Relaxed structures from a DFT study of the Al vacancy on Al-terminated I4/mmm Al4Ca(112)

They can include metastable forms and reference structures, such as a clean host or a free molecule. Learned potentials proposed many of the starting structures, and made any amorphous part.

A slab (Al63Ca16), relaxed in r2SCAN with the first 36 atoms held:
79
Lattice="12.2559 6.3798 0 0 12.7596 0 0 0 24" pbc="T T F"
Al 0 3.298 6.5
Al 6.128 3.298 6.5
Al 0 9.678 6.5
Al 6.128 9.678 6.5
Al 1.532 1.225 7.111
Ca 3.064 4.415 7.111
Al 1.532 7.604 7.111
Al 4.596 7.604 7.111
Al 7.66 7.604 7.111
Al 10.724 7.604 7.111
Ca 3.064 10.794 7.111
Ca 9.192 10.794 7.111
Al 4.596 13.984 7.111
Al 7.66 13.984 7.111
Al 10.724 13.984 7.111
Ca 9.192 17.174 7.111
Al 0 5.531 7.723
Al 6.128 5.531 7.723
Al 0 11.911 7.723
Al 6.128 11.911 7.723
Al 3.064 1.827 9.188
Al 3.064 8.206 9.188
Al 9.192 8.206 9.188
Al 9.192 14.586 9.188
Ca 0 2.943 9.799
Al 1.532 6.133 9.799
Al 4.596 6.133 9.799
Al 7.66 6.133 9.799
Al 10.724 6.133 9.799
Ca 0 9.323 9.799
Ca 6.128 9.323 9.799
Al 1.532 12.513 9.799
Al 4.596 12.513 9.799
Al 7.66 12.513 9.799
Al 10.724 12.513 9.799
Ca 6.128 15.703 9.799
Al 3.064 4.076 10.436
Al 3.064 10.463 10.393
Al 9.202 10.462 10.432
Al 9.182 16.842 10.432
Al 0.004 0.393 11.9
Al 6.135 6.806 11.896
Al 6.123 13.152 11.9
Al 12.249 13.185 11.896
Ca 9.208 7.921 12.466
Ca 3.064 8.017 12.499
Ca 9.176 14.301 12.467
Al 1.62 4.821 12.569
Al 4.508 4.821 12.569
Al 7.704 4.784 12.59
Al 1.649 11.173 12.569
Al 4.478 11.173 12.569
Al 7.786 11.18 12.591
Al 10.679 11.164 12.59
Ca 3.064 14.306 12.595
Al 10.598 17.56 12.591
Al 0.038 2.71 13.018
Al 6.152 9.13 12.998
Al 6.09 15.469 13.018
Al 12.232 15.509 12.998
Al 3.064 5.579 14.806
Al 3.064 11.888 14.849
Al 9.153 5.443 14.884
Al 9.231 11.822 14.884
Al 1.567 3.433 15.042
Al 4.561 3.432 15.042
Ca 12.21 6.557 15.074
Ca 0.014 6.664 15.116
Ca 6.114 6.665 15.116
Ca 6.173 12.937 15.074
Al 1.365 9.832 15.17
Al 4.763 9.832 15.17
Al 7.496 9.815 15.193
Al 10.887 16.195 15.193
Al 11.018 9.816 15.257
Al 7.366 16.196 15.257
Al 9.241 7.937 15.717
Al 9.143 14.316 15.717
Al 3.064 7.965 15.819

A slab (Al63Ca16), relaxed in r2SCAN with the first 36 atoms held:
79
Lattice="12.2559 6.3798 0 0 12.7596 0 0 0 24" pbc="T T F"
Al 0 3.298 6.5
Al 6.128 3.298 6.5
Al 0 9.678 6.5
Al 6.128 9.678 6.5
Al 1.532 1.225 7.111
Ca 3.064 4.415 7.111
Al 1.532 7.604 7.111
Al 4.596 7.604 7.111
Al 7.66 7.604 7.111
Al 10.724 7.604 7.111
Ca 3.064 10.794 7.111
Ca 9.192 10.794 7.111
Al 4.596 13.984 7.111
Al 7.66 13.984 7.111
Al 10.724 13.984 7.111
Ca 9.192 17.174 7.111
Al 0 5.531 7.723
Al 6.128 5.531 7.723
Al 0 11.911 7.723
Al 6.128 11.911 7.723
Al 3.064 1.827 9.188
Al 3.064 8.206 9.188
Al 9.192 8.206 9.188
Al 9.192 14.586 9.188
Ca 0 2.943 9.799
Al 1.532 6.133 9.799
Al 4.596 6.133 9.799
Al 7.66 6.133 9.799
Al 10.724 6.133 9.799
Ca 0 9.323 9.799
Ca 6.128 9.323 9.799
Al 1.532 12.513 9.799
Al 4.596 12.513 9.799
Al 7.66 12.513 9.799
Al 10.724 12.513 9.799
Ca 6.128 15.703 9.799
Al 3.067 4.082 10.408
Al 3.062 10.463 10.399
Al 9.204 10.459 10.427
Al 9.144 16.83 10.466
Al 0.003 6.803 11.9
Al 6.168 6.782 11.885
Al 12.245 6.752 11.891
Al 6.125 13.237 11.954
Ca 2.986 14.218 12.298
Al 1.607 4.778 12.522
Al 4.515 4.82 12.548
Ca 9.206 7.897 12.469
Ca 3.08 7.971 12.457
Al 4.535 11.166 12.535
Ca 9.178 14.286 12.501
Al 7.64 4.685 12.642
Al 1.655 11.173 12.568
Al 7.756 11.188 12.564
Al 10.678 11.157 12.564
Al 10.613 17.535 12.581
Al 0.013 2.691 12.979
Al 0.021 9.127 13.02
Al 6.157 9.107 12.984
Al 5.75 15.443 13.483
Al 3.058 5.512 14.703
Al 3.142 11.937 14.823
Al 9.198 5.463 14.854
Al 9.283 11.73 14.872
Ca 0.011 0.191 15.06
Al 1.512 3.408 15.064
Ca 0.061 6.634 15.127
Ca 6.175 6.658 15.067
Al 4.744 9.807 15.135
Ca 6.299 12.835 15.148
Al 7.742 16.051 15.123
Al 7.497 9.763 15.183
Al 11.04 9.755 15.234
Al 1.431 9.858 15.2
Al 10.852 16.15 15.165
Al 3.603 14.585 15.294
Al 3.08 7.887 15.736
Al 9.257 7.915 15.746
Al 9.329 14.15 15.818

A slab (Al63Ca16), relaxed in r2SCAN with the first 36 atoms held:
79
Lattice="12.2559 6.3798 0 0 12.7596 0 0 0 24" pbc="T T F"
Al 0 3.298 6.5
Al 6.128 3.298 6.5
Al 0 9.678 6.5
Al 6.128 9.678 6.5
Al 1.532 1.225 7.111
Ca 3.064 4.415 7.111
Al 1.532 7.604 7.111
Al 4.596 7.604 7.111
Al 7.66 7.604 7.111
Al 10.724 7.604 7.111
Ca 3.064 10.794 7.111
Ca 9.192 10.794 7.111
Al 4.596 13.984 7.111
Al 7.66 13.984 7.111
Al 10.724 13.984 7.111
Ca 9.192 17.174 7.111
Al 0 5.531 7.723
Al 6.128 5.531 7.723
Al 0 11.911 7.723
Al 6.128 11.911 7.723
Al 3.064 1.827 9.188
Al 3.064 8.206 9.188
Al 9.192 8.206 9.188
Al 9.192 14.586 9.188
Ca 0 2.943 9.799
Al 1.532 6.133 9.799
Al 4.596 6.133 9.799
Al 7.66 6.133 9.799
Al 10.724 6.133 9.799
Ca 0 9.323 9.799
Ca 6.128 9.323 9.799
Al 1.532 12.513 9.799
Al 4.596 12.513 9.799
Al 7.66 12.513 9.799
Al 10.724 12.513 9.799
Ca 6.128 15.703 9.799
Al 3.064 10.467 10.434
Al 9.197 10.463 10.424
Al 9.187 16.843 10.424
Al 3.064 4.084 10.461
Al 0.023 6.771 11.916
Al 6.105 6.772 11.915
Al 12.247 6.782 11.899
Al 6.136 13.162 11.899
Ca 3.064 14.316 12.445
Ca 3.064 7.948 12.464
Ca 9.178 7.903 12.451
Ca 9.205 14.283 12.451
Al 7.747 4.787 12.574
Al 1.626 11.184 12.596
Al 4.501 11.185 12.597
Al 7.76 11.168 12.581
Al 10.635 11.167 12.575
Al 10.623 17.548 12.581
Al 1.664 4.816 12.666
Al 4.465 4.816 12.666
Al 0.013 2.724 12.988
Al 6.129 9.112 12.997
Al 6.113 15.484 12.988
Al 12.254 15.491 12.997
Al 9.191 5.434 14.875
Al 9.191 11.816 14.876
Al 3.063 11.852 14.885
Al 1.426 3.508 15.093
Al 4.698 3.507 15.092
Ca 6.139 6.639 15.136
Ca 12.244 6.637 15.097
Al 1.445 9.748 15.13
Al 4.682 9.749 15.13
Ca 6.138 13.017 15.098
Ca 12.243 13.019 15.137
Al 7.446 9.802 15.197
Al 10.945 9.808 15.188
Al 7.434 16.189 15.189
Al 10.938 16.181 15.196
Al 9.191 7.928 15.719
Al 3.062 14.345 15.669
Al 9.19 14.31 15.718
Al 3.064 7.715 15.761

A slab (Al63Ca16), relaxed in r2SCAN with the first 36 atoms held:
79
Lattice="12.2559 6.3798 0 0 12.7596 0 0 0 24" pbc="T T F"
Al 0 3.298 6.5
Al 6.128 3.298 6.5
Al 0 9.678 6.5
Al 6.128 9.678 6.5
Al 1.532 1.225 7.111
Ca 3.064 4.415 7.111
Al 1.532 7.604 7.111
Al 4.596 7.604 7.111
Al 7.66 7.604 7.111
Al 10.724 7.604 7.111
Ca 3.064 10.794 7.111
Ca 9.192 10.794 7.111
Al 4.596 13.984 7.111
Al 7.66 13.984 7.111
Al 10.724 13.984 7.111
Ca 9.192 17.174 7.111
Al 0 5.531 7.723
Al 6.128 5.531 7.723
Al 0 11.911 7.723
Al 6.128 11.911 7.723
Al 3.064 1.827 9.188
Al 3.064 8.206 9.188
Al 9.192 8.206 9.188
Al 9.192 14.586 9.188
Ca 0 2.943 9.799
Al 1.532 6.133 9.799
Al 4.596 6.133 9.799
Al 7.66 6.133 9.799
Al 10.724 6.133 9.799
Ca 0 9.323 9.799
Ca 6.128 9.323 9.799
Al 1.532 12.513 9.799
Al 4.596 12.513 9.799
Al 7.66 12.513 9.799
Al 10.724 12.513 9.799
Ca 6.128 15.703 9.799
Al 3.064 4.087 10.433
Al 9.188 10.462 10.423
Al 9.197 16.843 10.424
Al 3.063 10.464 10.462
Al 0.024 0.391 11.917
Al 6.136 6.783 11.899
Al 6.105 13.149 11.916
Al 12.248 13.162 11.899
Ca 3.065 7.935 12.446
Ca 9.207 7.902 12.45
Ca 3.065 14.329 12.464
Ca 9.179 14.282 12.451
Al 1.627 4.805 12.595
Al 4.503 4.804 12.594
Al 7.76 4.79 12.582
Al 7.751 11.167 12.574
Al 10.625 11.168 12.581
Al 10.637 17.546 12.574
Al 1.666 11.195 12.671
Al 4.463 11.194 12.667
Al 0 2.731 12.997
Al 0.015 9.104 12.99
Al 6.117 9.105 12.988
Al 6.131 15.49 12.996
Al 9.193 5.435 14.874
Al 3.066 5.47 14.882
Al 9.194 11.814 14.875
Al 1.447 3.365 15.13
Al 4.685 3.366 15.129
Ca 6.139 6.637 15.097
Ca 12.246 6.638 15.138
Al 1.429 9.884 15.096
Al 4.702 9.885 15.094
Ca 6.142 13.017 15.136
Ca 12.249 13.016 15.097
Al 7.437 9.809 15.19
Al 10.94 9.802 15.197
Al 7.45 16.18 15.194
Al 10.949 16.189 15.191
Al 9.192 7.929 15.718
Al 3.066 7.962 15.671
Al 9.196 14.307 15.719
Al 3.067 14.092 15.758
